Relaxed structures: amorphous In85Ge8Zn7 oxide

A learned potential made each cell by melting and quenching, and DFT then relaxed it at 0 K.

A cell of the glass, with its volume free (Ge3In34O60Zn3), relaxed in r2SCAN+rVV10:
100
Lattice="11.0331 0 0 0 11.0331 0 0 0 11.0331" pbc="T T T"
In 0.952 3.499 0.508
O 2.819 4.487 0.634
O 2.915 7.913 0.62
O 10.613 7.909 0.559
O 6.067 10.874 0.834
O 7.757 2.303 0.893
In 9.247 6.326 0.893
O 10.393 2.316 1.007
In 4.501 9.438 1.03
O 2.148 1.665 1.058
In 3.916 2.828 1.32
In 4.08 6.095 1.265
O 0.842 10.137 1.353
O 8.095 8.305 1.495
O 5.441 4.441 1.568
In 1.241 7.98 1.819
In 9.768 9.701 1.863
In 6.694 1.203 2.286
O 5.056 7.653 2.406
O 8.301 5.627 2.609
In 1.835 0.299 2.737
O 4.808 1.781 2.831
In 9.552 2.437 2.84
O 3.659 10.09 2.812
O 8.366 0.066 2.864
O 2.737 6.397 2.928
O 0.023 6.453 2.876
Zn 6.618 4.395 3.031
O 1.691 3.809 3.139
In 7.035 7.329 3.053
Ge 1.331 5.465 3.543
O 0.002 1.073 3.583
O 7.638 2.835 3.581
O 1.53 8.757 3.76
O 9.756 9.325 3.95
In 3.565 8.132 4.027
O 10.278 3.832 4.264
In 4.436 0.321 4.371
Ge 7.944 10.169 4.401
O 6.681 5.683 4.519
O 6.839 8.807 4.454
O 2.515 1.059 4.607
O 6.503 0.4 4.695
In 8.85 5.211 4.742
In 1.059 2.683 4.849
In 0.053 7.864 4.991
Zn 6.942 2.272 5.294
O 1.235 6.017 5.256
In 10.72 10.918 5.314
O 5.296 3.179 5.603
O 9.265 7.059 5.553
O 3.949 9.642 5.551
O 4.199 6.757 5.707
O 8.743 10.683 5.888
O 0.056 1.592 6.322
In 5.802 5.115 6.346
O 0.651 9.411 6.361
O 2.175 3.5 6.462
O 7.962 4.75 6.742
In 2.721 5.542 6.704
In 5.298 8.415 6.668
O 8.159 2.062 6.797
In 3.991 2.428 7.076
O 7.06 9.225 7.285
In 2.401 10.087 7.258
In 7.324 0.223 7.416
In 8.413 7.554 7.398
O 6.397 6.727 7.615
O 5.342 0.923 7.713
Ge 8.682 3.466 7.703
O 10.383 3.899 7.781
O 4.314 4.447 7.817
O 2.596 1.008 7.96
In 0.883 2.31 8.036
O 3.816 8.81 8.058
O 10.343 7.149 8.238
O 2.057 6.248 8.552
In 0.166 5.409 9.015
O 1.325 9.385 9.321
O 8.205 3.144 9.362
O 7.397 0.362 9.509
O 1.577 3.68 9.466
O 8.298 8.138 9.522
O 0.009 1.147 9.554
Zn 3.37 4.569 9.604
In 2.971 7.843 9.593
In 6.354 6.912 9.706
In 10.396 8.727 9.666
In 5.231 0.681 9.823
O 4.442 6.158 10.18
O 4.955 2.689 10.446
O 5.607 8.664 10.442
In 9.152 1.469 10.486
In 1.559 0.136 10.553
O 3.585 10.696 10.577
O 7.551 5.641 10.779
In 7.452 9.617 10.792
In 6.743 3.759 10.862
O 9.442 10.389 10.941
O 10.711 5.134 11.012

A cell of the glass, with its volume free (Ge3In34O60Zn3), relaxed in r2SCAN+rVV10:
100
Lattice="11.0055 0 0 0 11.0055 0 0 0 11.0055" pbc="T T T"
O 1.833 9.139 0.145
O 10.253 0.733 0.245
O 7.939 8.461 0.154
In 8.173 4.783 0.42
In 7.068 1.523 0.484
O 2.41 1.015 0.729
O 6.222 5.511 0.766
O 5.071 1.847 0.96
O 1.287 6.331 1.085
O 5.165 9.69 1.239
O 3.619 4.174 1.415
O 9.333 5.856 1.684
In 5.028 7.236 1.661
O 7.712 3.213 1.802
O 10.908 3.31 1.799
In 3.813 0.189 1.969
O 7.907 0.296 1.957
In 2.077 2.911 2.005
In 8.599 7.733 1.972
In 1.439 8.259 1.992
Zn 9.818 10.841 1.951
In 5.502 3.917 2.112
O 10.246 8.997 2.435
In 0.171 5.409 2.61
O 3.4 7.786 2.844
O 6.633 8.067 2.84
In 9.371 2.803 3.12
In 6.712 10.151 3.107
O 2.08 10.014 3.175
O 5.097 5.725 3.347
O 10.347 0.924 3.517
O 2.732 1.6 3.49
O 1.885 4.416 3.517
O 0.883 7.123 3.729
O 4.924 10.871 3.818
O 5.559 2.85 3.905
O 8.702 7.031 4.129
In 3.068 6.129 4.174
O 10.293 4.345 4.372
In 1.228 0.401 4.536
In 3.608 9.312 4.485
In 6.417 6.813 4.597
In 10.359 8.256 4.562
O 8.226 2.313 4.788
O 8.057 10.009 4.854
In 4.168 1.691 5.112
Ge 6.737 3.152 5.194
O 7.137 4.863 5.311
O 4.46 7.702 5.379
In 9.411 0.684 5.495
In 1.193 3.808 5.467
In 9.121 5.573 5.616
O 10.855 9.964 5.645
O 3.023 10.932 5.81
O 0.279 1.764 5.916
O 2.244 5.647 5.969
O 3.034 2.973 6.223
O 7.094 7.764 6.318
O 5.869 2.291 6.439
O 10.471 7.009 6.427
Ge 7.526 9.549 6.535
O 5.859 10.043 6.926
O 8.1 0.453 7.117
O 9.317 4.473 7.367
In 5.16 7.986 7.398
In 3.219 4.661 7.575
In 10.931 8.817 7.585
O 1.05 3.94 7.672
O 4.856 5.962 7.695
Zn 6.221 0.9 7.818
Zn 0.65 2.031 7.831
O 1.993 8.968 7.819
O 8.675 9.136 7.878
In 3.197 10.752 7.914
In 0.126 5.677 8.265
O 4.61 1.027 8.803
O 9.839 2.197 8.816
O 10.849 10.456 8.848
Ge 8.768 3.793 8.883
O 1.942 1.131 8.973
O 2.071 6.091 9.025
O 4.271 9.239 9.039
In 9.006 0.192 9.054
O 10.464 7.394 9.175
O 6.364 7.724 9.171
O 7.737 5.425 9.342
In 8.425 7.511 9.316
O 4.094 4.112 9.52
In 5.591 5.682 9.637
In 2.635 8.011 9.596
O 7.117 0.144 9.873
O 7.603 2.996 10.012
O 9.968 4.497 10.08
In 3.591 2.181 10.2
In 6.004 9.417 10.353
In 1.055 10.892 10.478
In 10.815 2.719 10.765
O 1.748 3.321 10.781
O 4.081 6.891 10.823
In 2.622 5.241 10.91

A cell of the glass, with its volume free (Ge3In34O60Zn3), relaxed in r2SCAN+rVV10:
100
Lattice="10.9193 0 0 0 10.9193 0 0 0 10.9193" pbc="T T T"
O 5.564 5.338 0.223
In 1.409 4.402 0.343
O 6.265 7.968 0.426
O 1.026 8.073 0.446
In 5.213 0.381 0.804
In 5 3.428 0.818
In 10.855 9.837 0.807
Zn 8.166 2.783 1.046
In 2.055 1.327 1.053
In 7.799 9.292 1.115
O 10.539 5.112 1.195
In 7.417 6.158 1.229
In 4.33 6.944 1.331
O 2.756 5.57 1.542
O 6.495 1.947 1.614
Zn 10.795 6.912 1.666
O 1.319 3.077 2.145
O 8.812 7.481 2.12
O 3.838 1.263 2.26
O 7.914 4.417 2.318
O 9.365 10.079 2.353
O 6.38 10.266 2.406
O 1.11 10.79 2.361
O 9.292 2.032 2.475
O 3.816 8.648 2.595
O 4.903 3.892 2.819
In 10.215 3.852 2.859
O 5.916 6.73 2.86
In 2.872 4.238 3.18
O 0.575 7.861 3.23
In 7.158 1.153 3.389
In 5.647 8.726 3.645
In 2.131 9.338 3.58
In 10.34 0.572 3.652
In 6.47 4.876 3.897
Ge 3.841 1.342 4.01
In 9.395 8.333 3.995
O 10.653 4.968 4.485
O 2.992 5.704 4.587
O 5.43 0.97 4.676
O 3.044 2.735 4.712
O 2.817 0.112 4.784
O 8.429 0.865 4.894
In 1.116 6.543 4.896
O 7.523 8.945 4.92
O 0.131 1.996 4.975
O 10.304 9.953 5.119
O 7.884 3.483 5.345
O 7.506 6.177 5.268
O 5.372 4.164 5.602
O 1.909 8.571 5.579
O 4.902 8.951 5.602
O 10.207 7.3 5.711
Zn 9.407 2.307 6.006
In 9.251 5.4 6.087
In 1.768 1.656 6.189
In 6.542 7.655 6.36
In 8.415 10.369 6.422
In 3.627 4.887 6.49
Ge 6.625 3.476 6.61
In 5.011 10.906 6.596
In 0.257 9.035 6.814
O 1.957 6.226 6.941
In 3.341 7.979 6.937
O 4.865 6.62 7.122
O 10.053 3.733 7.214
O 6.044 2.005 7.349
O 2.242 3.381 7.381
O 3.429 1.013 7.56
O 0.833 0.3 7.656
O 8.906 1.17 7.717
O 6.685 10.308 7.669
O 9.388 9.112 7.768
O 7.332 4.499 7.888
In 0.846 4.826 8.033
O 9.944 6.058 8.203
O 4.132 9.492 8.188
O 4.503 4.447 8.416
O 6.905 7.566 8.463
O 1.614 8.577 8.608
In 3.832 2.613 8.849
In 7.129 1.163 9.01
In 10.489 1.506 9.019
In 2.419 10.58 8.982
In 5.979 5.7 9.071
In 9.087 4.298 9.203
In 8.96 7.623 9.15
In 5.637 8.926 9.502
O 0.193 3.456 9.663
O 1.615 5.854 9.739
Ge 2.013 7.522 10.013
O 5.434 2.03 10.134
O 8.544 2.422 10.113
O 8.105 5.859 10.202
O 3.744 7.691 10.31
O 0.667 0.483 10.493
O 6.703 10.507 10.454
O 9.29 9.045 10.607
O 2.991 2.971 10.828
O 3.354 10.909 10.809

A cell of the glass, with its volume free (Ge4In34O61Zn2), relaxed in r2SCAN+rVV10:
101
Lattice="11.047 0 0 0 11.047 0 0 0 11.047" pbc="T T T"
O 9.742 1.947 0.133
O 3.018 4.12 0.349
In 8.94 6.086 0.313
In 4.963 4.991 0.37
O 1.238 6.867 0.483
O 9.698 8.041 0.472
In 5.588 8.223 0.539
O 6.701 3.544 0.605
Ge 0.361 8.379 0.572
O 2.052 0.605 0.74
O 4.093 6.884 0.779
O 4.665 10.064 1.037
O 4.488 1.746 1.113
O 10.295 10.543 1.484
In 8.43 9.403 1.607
In 2.67 2.582 1.684
Zn 10.637 4.215 1.931
In 5.874 0.646 2.127
In 9.545 1.425 2.123
In 2.636 7.107 2.149
O 1.275 8.866 2.053
O 0.64 2.619 2.308
O 9.525 5.813 2.266
In 2.895 10.328 2.286
O 6.724 8.262 2.355
O 4.872 4.657 2.584
O 7.812 0.133 2.663
In 6.717 3.698 2.823
O 8.841 3.217 2.856
O 1.891 5.604 3.294
O 9.246 8.709 3.399
O 4.524 10.882 3.53
O 3.545 8.427 3.637
In 10.913 9.821 3.644
In 8.405 6.901 3.737
O 6.212 1.97 3.857
In 5.579 9.006 3.947
O 3.066 2.57 3.966
O 1.698 10.912 3.962
O 10.15 0.759 4.099
O 7.443 5.061 4.227
In 0.977 1.878 4.32
In 3.522 4.629 4.271
In 8.166 0.483 4.925
O 0.185 3.768 4.905
In 9.179 3.96 4.879
In 0.688 6.341 4.867
O 0.741 8.395 4.929
O 6.839 7.664 5.049
In 4.629 1.261 5.116
O 9.731 6.09 5.386
In 2.465 9.427 5.398
O 6.415 10.399 5.385
Zn 6.412 5.898 5.686
O 4.679 5.252 5.844
O 8.324 2.346 5.894
O 2.115 5.455 6.079
O 9.089 10.045 6.201
O 3.759 10.806 6.298
O 1.537 1.829 6.417
In 7.35 8.928 6.663
O 5.088 2.527 6.755
In 1.047 3.841 6.868
O 3.127 8.244 6.965
O 7.494 5.168 7.123
In 6.99 3.151 7.224
In 3.749 6.248 7.405
O 1.082 10.226 7.534
In 9.598 6.144 7.63
O 10.281 4.167 7.722
O 5.621 7.607 7.735
In 10.133 9.353 7.849
In 4.668 9.615 7.761
Ge 1.461 0.871 7.89
O 0.123 7.552 8.043
O 8.417 7.836 8.056
O 6.631 10.383 8.288
In 4.006 3.035 8.494
O 2.187 3.952 8.576
O 2.952 1.139 8.76
In 1.952 8.456 8.788
In 6.797 6.254 8.896
O 0.217 1.54 8.951
O 7.836 2.641 9.072
O 5.165 4.775 9.138
O 2.766 6.602 9.169
O 9.328 10.548 9.416
O 8.702 5.382 9.491
O 5.254 1.818 9.613
In 9.85 3.303 9.584
O 3.704 9.542 9.557
Ge 7.616 10.481 9.737
In 1.673 5.209 10.238
O 0.783 9.447 10.283
Ge 6.729 2.309 10.406
In 3.842 0.362 10.545
In 0.039 0.386 10.725
O 7.306 9.148 10.823
O 7.167 0.685 10.999
O 10.829 4.593 10.986
O 6.691 6.414 11.039

A cell of the glass, with its volume free (Ge3In34O60Zn3), relaxed in r2SCAN+rVV10:
100
Lattice="10.989 0 0 0 10.989 0 0 0 10.989" pbc="T T T"
O 0.372 6.358 0.143
In 5.079 1.097 0.163
In 10.577 1.962 0.19
O 1.739 9.278 0.216
In 7.304 3.65 0.543
Ge 9.106 10.022 0.592
Zn 8.03 7.06 0.724
O 4.067 7.481 0.87
O 9.54 8.385 0.905
O 4.815 10.171 0.92
O 10.395 0.1 1.142
In 1.449 4.764 1.08
O 5.717 5.135 1.354
O 5.747 2.439 1.522
O 7.825 10.769 1.627
O 2.488 2.965 1.777
Zn 10.739 7.068 1.886
In 2.913 9 1.89
O 6.804 7.99 2.033
In 4.272 3.824 2.303
O 10.792 2.373 2.431
O 8.259 3.006 2.386
O 8.961 6.21 2.378
In 5.133 6.795 2.651
In 6.132 9.92 2.683
In 9.269 0.948 2.841
O 3.335 5.684 2.838
O 0.471 5.261 2.899
O 1.279 7.956 2.865
O 2.13 10.704 3.088
In 1.604 1.822 3.221
In 9.547 4.467 3.488
O 4.353 8.806 3.539
O 5.43 0.595 3.717
In 6.617 2.387 3.7
In 8.096 7.519 3.747
O 9.845 10.22 4.007
O 5.055 3.627 4.208
In 1.9 6.288 4.199
In 0.686 9.411 4.273
O 6.276 6.548 4.454
O 8.142 1.206 4.649
O 7.122 9.208 4.583
In 3.655 10.92 4.627
O 2.804 1.836 4.869
O 7.871 3.903 4.854
O 9.185 6.315 5.111
O 10.607 3.391 5.212
O 2.131 4.575 5.421
O 0.986 7.647 5.575
In 5.506 8.155 5.672
In 8.491 10.364 5.716
In 3.886 3.335 5.886
O 1.664 10.401 5.862
In 8.896 2.596 6.106
In 7.318 5.518 6.057
O 3.723 7.115 6.124
O 4.356 9.857 6.301
Ge 0.844 3.892 6.416
O 9.553 8.915 6.748
In 10.33 6.939 6.757
In 2.454 8.687 6.971
O 9.571 0.855 7.115
O 4.973 1.947 7.116
O 5.672 4.564 7.116
O 6.832 7.384 7.187
O 1.164 2.441 7.34
In 0.554 0.427 7.447
O 0.223 5.103 7.526
O 7.249 10.408 7.544
O 7.626 2.628 7.711
O 3.186 3.957 7.817
In 5.257 10.977 7.842
O 8.532 5.335 7.869
In 3.635 5.921 7.864
Ge 5.962 3.051 8.166
O 2.139 7.214 8.44
In 8.272 8.658 8.407
O 1.238 9.726 8.452
In 8.219 0.985 8.907
O 10.051 7.358 8.883
In 6.873 5.921 9.021
O 4.119 9.785 9.107
O 4.924 6.61 9.338
O 6.136 1.229 9.377
In 2.109 3.04 9.356
In 10.041 5.274 9.51
O 0.773 1.195 9.601
O 6.006 3.938 9.71
O 8.914 10.224 9.838
In 0.841 7.963 9.859
In 2.333 10.757 9.959
O 3.397 1.518 10.073
O 7.134 7.944 10.059
O 0.29 3.778 10.443
In 5.134 8.524 10.407
O 8.642 2.258 10.532
O 2.887 4.607 10.593
O 8.243 5.375 10.685
Zn 4.415 5.614 10.929

A cell of the glass, with its volume free (Ge3In34O60Zn3), relaxed in r2SCAN+rVV10:
100
Lattice="10.9333 0 0 0 10.9333 0 0 0 10.9333" pbc="T T T"
O 3.175 6.721 0.101
O 0.669 2.329 0.223
O 3.379 1.412 0.372
O 3.66 4.021 0.535
O 0.658 10.39 0.556
In 8.087 6.362 0.695
O 6.225 2.905 0.782
In 7.265 9.28 0.767
O 0.824 5.198 0.905
O 8.776 4.435 1.011
Zn 10.471 8.746 0.975
In 2.623 8.518 1.544
O 5.827 10.689 1.535
In 1.7 0.959 1.741
O 8.703 1.948 1.704
In 2.895 5.426 1.787
O 6.638 7.524 1.807
In 4.567 2.578 1.965
O 0.81 7.815 2.128
O 8.798 9.789 2.19
Ge 8.743 3.525 2.505
O 9.152 6.758 2.458
In 7.616 0.556 2.758
O 3.804 7.172 2.836
O 2.885 10.222 2.769
In 0.029 5.916 2.859
O 2.784 2.375 2.986
In 5.755 6.294 3.189
O 4.705 4.478 3.308
O 0.478 0.735 3.386
O 10.246 3.79 3.379
O 5.718 1.578 3.49
O 7.56 4.237 3.631
O 1.923 5.338 3.623
In 8.512 8.351 3.639
In 4.78 10.542 3.611
O 6.778 9.955 4.158
O 8.493 1.465 4.489
O 7.17 7.01 4.557
In 10.49 2.068 4.726
In 2.669 3.601 4.656
In 1.557 10.432 4.657
In 6.073 3.167 4.827
In 2.872 6.945 4.783
O 10.31 6.385 4.925
O 1.339 8.318 4.91
In 8.44 5.445 5.41
O 9.472 8.96 5.408
O 3.545 10.82 5.353
O 4.506 8.046 5.491
In 7.597 0.066 5.778
O 0.999 3.16 5.776
O 0.158 0.448 5.989
O 4.224 3.026 5.987
O 6.34 4.915 5.999
Ge 10.836 7.882 5.951
O 2.686 5.397 6.217
In 6.365 7.677 6.377
O 6.594 1.836 6.494
O 9.367 4.005 6.662
In 4.028 9.602 6.948
In 0.546 4.729 7.009
O 6.309 9.729 7.028
In 4.487 4.872 7.114
O 8.168 6.913 7.18
O 0.596 9.144 7.209
O 0.085 6.706 7.349
O 8.834 0.679 7.398
Ge 10.423 10.56 7.424
In 4.831 1.776 7.68
In 8.224 2.665 7.764
O 5.37 6.572 8.008
O 3.186 8.317 8.301
O 9.216 9.405 8.258
O 3.681 0.206 8.429
O 6.661 3.781 8.611
In 7.334 5.705 8.589
O 0.437 0.263 8.822
O 3.977 3.471 8.767
In 7.43 10.325 8.792
In 9.835 7.563 8.913
O 1.086 4.473 9.122
O 6.168 1.098 9.296
In 1.765 9.554 9.299
O 9.166 2.514 9.68
O 9.175 5.682 9.664
In 4.582 7.621 9.765
O 6.036 9.162 9.943
In 2.38 2.973 10.109
O 0.612 7.953 10.057
Zn 1.444 6.24 10.209
In 5.41 4.119 10.297
O 6.257 6.029 10.448
In 4.72 0.013 10.489
In 10.251 0.77 10.533
O 8.28 0.048 10.642
In 10.359 4.08 10.566
Zn 7.548 1.912 10.781
O 8.849 8.153 10.813
O 3.366 9.387 10.772
